Relaxed surfaces of Cd3SiO5 (R3m)

Miller indices refer to the conventional cell with roughly a = 7.0 Å, c = 24.7 Å. A slab's termination, or an adsorbate's site, needn't be the most stable one. Unless it was free, the lattice is the bulk crystal's, which may come from another functional.

A (0001) slab (36 Cd, 60 O and 12 Si atoms), relaxed in r2SCAN with the first 54 atoms held:
108
Lattice="7.0141 0 0 0 12.1488 0 0 0 30.8478" pbc="T T F"
O 0 0 12.4
O 3.507 2.025 12.395
O 3.507 6.074 12.4
O 0 8.099 12.395
O 1.328 3.283 13.207
O 5.686 3.283 13.207
O 0 5.583 13.207
O 2.179 9.357 13.207
O 4.835 9.357 13.207
O 3.507 11.657 13.207
Cd 1.748 1.009 13.628
Cd 5.266 1.009 13.628
Cd 3.507 4.056 13.628
Cd 1.759 7.084 13.628
Cd 5.255 7.084 13.628
Cd 0 10.13 13.628
Si 0 4.05 13.76
Si 3.507 10.124 13.76
O 0 0 14.866
O 3.507 6.074 14.866
O 0 4.05 15.424
O 3.507 10.124 15.424
O 2.192 1.265 15.971
O 4.822 1.265 15.971
O 3.507 3.544 15.971
O 1.315 7.34 15.971
O 5.699 7.34 15.971
O 0 9.618 15.971
Cd 0 1.856 16.331
Cd 1.9 5.146 16.331
Cd 5.114 5.146 16.331
Cd 3.507 7.93 16.331
Cd 1.607 11.221 16.331
Cd 5.407 11.221 16.331
Si 3.507 2.025 16.551
Si 0 8.099 16.551
O 0 0 17.713
O 3.507 6.074 17.713
O 3.507 2.025 18.226
O 0 8.099 18.226
O 0 2.512 18.507
O 1.331 4.818 18.507
O 5.683 4.818 18.507
O 3.507 8.587 18.507
O 2.176 10.893 18.507
O 4.838 10.893 18.507
Si 0 4.05 19.023
Si 3.507 10.124 19.023
Cd 1.595 0.921 19.136
Cd 5.419 0.921 19.136
Cd 3.507 4.233 19.136
Cd 1.912 6.995 19.136
Cd 5.102 6.995 19.136
Cd 0 10.307 19.136
O 0 0.011 7.408
O 0 5.728 7.83
O 2.165 9.219 7.787
O 4.849 9.219 7.787
O 3.507 11.546 7.82
O 1.374 3.431 7.858
O 5.64 3.431 7.858
Cd 1.787 0.934 8.047
Cd 5.227 0.934 8.047
Cd 3.507 3.753 8.145
Cd 0 10.146 8.087
Cd 1.56 7.224 8.189
Cd 5.454 7.224 8.189
Si 3.507 10.013 8.301
Si 0 4.154 8.356
O 3.507 1.837 9.117
O 0 8.214 9.404
O 3.507 10.018 10.016
O 0 4.131 10.054
O 1.347 0.831 10.345
O 5.667 0.831 10.345
O 3.507 4.448 10.305
O 2.172 6.763 10.253
O 4.843 6.763 10.253
O 0 10.652 10.312
Si 0 0.045 10.807
Cd 3.507 0.157 10.828
Si 3.507 6.01 10.795
Cd 1.862 2.942 10.922
Cd 5.152 2.942 10.922
Cd 1.6 9.066 10.914
Cd 5.414 9.066 10.914
Cd 0 6.253 10.964
O 3.507 6.207 20.38
O 3.507 10.051 20.646
O 0 4.18 20.681
O 0 6.945 20.933
O 3.507 2.966 20.952
O 2.112 0.678 21.19
O 4.902 0.678 21.19
O 0 10.19 21.411
Si 3.507 1.449 21.604
Si 0 5.521 21.737
Cd 1.872 9.115 21.841
Cd 5.142 9.115 21.841
Cd 0 0.149 22.14
Cd 3.507 6.156 22.474
O 1.364 5.289 22.638
O 5.65 5.289 22.638
Cd 1.702 3.145 22.765
Cd 5.312 3.145 22.765
O 3.507 8.287 22.897
O 3.507 1.844 23.2
O 0 1.946 23.16

A (0001) slab (18 Cd, 30 O and 6 Si atoms), relaxed in r2SCAN with the first 26 atoms held:
54
Lattice="7.0141 0 0 -3.5071 6.0744 0 0 0 30.0409" pbc="T T F"
O 3.507 2.025 11.696
O 0 4.05 12.209
O 1.331 0.769 12.49
O 5.683 0.769 12.49
O 3.507 4.537 12.49
Si 0 0 13.006
Cd 3.507 0.183 13.119
Cd 1.912 2.946 13.119
Cd 5.102 2.946 13.119
O 0 0 14.617
O 3.507 2.025 14.612
O -1.328 3.283 15.424
O 1.328 3.283 15.424
O 0 5.583 15.424
Cd 1.748 1.009 15.845
Cd 5.266 1.009 15.845
Cd 3.507 4.056 15.845
Si 0 4.05 15.976
O 0 0 17.083
O 0 4.05 17.641
O 2.192 1.265 18.188
O 4.822 1.265 18.188
O 3.507 3.544 18.188
Cd 0 1.856 18.548
Cd -1.9 5.146 18.548
Cd 1.9 5.146 18.548
O 0 1.589 7.339
O -2.131 5.28 7.339
O 2.131 5.28 7.339
Cd -1.691 3.073 7.669
Cd 1.691 3.073 7.669
Cd 0 6.002 7.669
Si 0 0 7.807
O 3.507 2.025 8.298
O 0 0 9.49
O -1.328 3.283 9.978
O 1.328 3.283 9.978
O 0 5.583 9.978
Cd 1.869 1.079 10.348
Cd 5.145 1.079 10.348
Cd 3.507 3.916 10.348
Si 0 4.05 10.556
Si 3.507 2.025 18.78
O 0 0 19.809
O 3.507 2.025 20.467
O 0 2.526 20.694
O -1.32 4.811 20.694
O 1.32 4.811 20.694
Cd 1.569 0.906 21.341
Cd 5.445 0.906 21.341
Si 0 4.05 21.323
Cd 3.507 4.262 21.341
O 0 0 22.507
O 0 4.05 22.906

A (01-12) slab (18 Cd, 30 O and 6 Si atoms), relaxed in r2SCAN with the first 20 atoms held:
54
Lattice="7.0141 0 0 0 9.1759 0 0 0 25.2384" pbc="T T F"
Cd 3.507 8.825 11.018
Si 0 8.643 11.132
Cd 1.748 2.46 11.479
Cd 5.266 2.46 11.479
O 0 0.913 11.843
Cd 0 5.26 11.913
Si 3.507 5.531 11.858
O 2.192 4.676 12.284
O 4.822 4.676 12.284
O 0 7.501 12.284
O 3.507 1.42 12.641
O 3.507 7.034 12.598
O 0 3.125 12.932
Cd 1.595 7.364 13.99
Cd 5.419 7.364 13.99
Cd 0 1.123 14.197
O 0 5.68 14.188
Si 3.507 1.239 14.26
Cd 1.607 4.031 14.411
Cd 5.407 4.031 14.411
O 3.507 5.857 7.543
O 1.348 3.093 8.109
O 5.666 3.093 8.109
O 0 5.488 8.546
O 3.507 8.821 8.526
Cd 1.959 1.12 8.636
Cd 5.055 1.12 8.636
Cd 3.507 4.014 8.598
Si 0 3.835 8.722
Cd 1.946 6.738 8.729
Cd 5.068 6.738 8.729
O 3.507 2.24 10.008
O 1.328 8.517 10.145
O 5.686 8.517 10.145
O 0 3.545 10.331
O 3.507 5.84 10.26
O 2.155 0.37 14.628
O 4.859 0.37 14.628
O 3.507 2.711 14.995
O 0 2.814 15.602
O 2.2 5.98 15.644
O 4.814 5.98 15.644
O 0 8.122 16.029
Cd 0 5.909 16.529
Si 3.507 6.173 16.624
Cd 1.754 9.07 16.9
Cd 5.26 9.07 16.9
O 3.507 7.771 17.141
Si 0 2.741 17.26
Cd 3.507 3.03 17.443
O 1.423 1.916 17.632
O 5.592 1.916 17.632
O 0 4.238 17.809
O 3.507 5.083 17.79

A (10-14) slab (27 Cd, 45 O and 9 Si atoms), relaxed in r2SCAN with the first 32 atoms held:
81
Lattice="7.0141 0 0 0 11.5497 0 0 0 27.3716" pbc="T T F"
O 0 3.713 11.372
O 3.507 8.806 11.358
Cd 1.748 2.122 11.521
Cd 5.266 2.122 11.521
O 3.507 0.531 11.661
O 0 8.948 11.903
Cd 1.912 10.371 12.052
Cd 5.102 10.371 12.052
O 3.507 5.53 12.424
O 0 6.275 12.401
O 3.507 2.875 12.886
O 0 1.955 13.101
Si 0 7.754 13.077
Cd 3.507 7.716 13.352
Si 3.507 4.344 13.591
Cd 0 4.246 13.679
O 3.507 10.002 13.706
Cd 3.507 0.758 14.021
O 1.315 7.873 14.025
O 5.699 7.873 14.025
O 1.331 11.449 14.045
O 5.683 11.449 14.045
Si 0 0.806 14.231
O 2.179 4.487 14.525
O 4.835 4.487 14.525
Cd 1.9 9.668 15.336
Cd 5.114 9.668 15.336
O 0 1.516 15.689
O 3.507 7.972 15.702
Cd 1.759 6.382 15.851
Cd 5.255 6.382 15.851
O 0 4.791 15.991
O 0.335 7.303 7.132
Cd 1.486 9.056 7.505
Cd 5.465 6.117 7.739
O 3.639 4.778 7.764
Cd 1.747 5.834 7.884
O 3.527 1.967 8.105
O 0.014 1.213 8.268
O 3.239 9.456 8.746
O 7.011 10.058 8.67
Si 3.546 3.411 8.773
Cd 6.996 3.149 9.039
O 6.956 5.358 9.098
Si 7.006 0.016 9.333
Cd 3.501 0.221 9.369
O 4.779 7.325 9.577
O 2.196 3.65 9.69
O 2.079 7.27 9.725
O 4.805 3.553 9.815
Cd 6.881 8.139 9.776
Si 3.417 8.237 9.838
O 1.294 0.144 10.336
O 5.673 0.099 10.291
Cd 5.401 5.368 10.941
Cd 1.599 5.361 10.998
O 3.583 1.45 16.068
Cd 1.662 3.062 16.338
Cd 5.316 3.063 16.304
O 6.967 9.782 16.695
O 3.472 10.462 16.87
Si 3.499 0.458 17.381
O 3.477 3.673 17.435
O 6.832 7.177 17.376
Cd 0.066 0.385 17.508
O 3.277 6.256 17.843
O 6.931 2.907 18.026
Cd 3.396 8.476 18.045
Si 7.004 8.697 17.994
O 2.137 0.815 18.223
O 4.842 0.673 18.32
Cd 6.993 5.133 18.355
Si 3.396 4.818 18.603
O 1.361 8.92 18.783
O 5.655 9.055 18.914
O 4.814 4.641 19.44
Cd 5.304 2.533 19.518
O 2.012 4.484 19.458
Cd 1.41 2.378 19.61
Cd 6.081 10.844 19.906
O 6.749 1.152 20.47
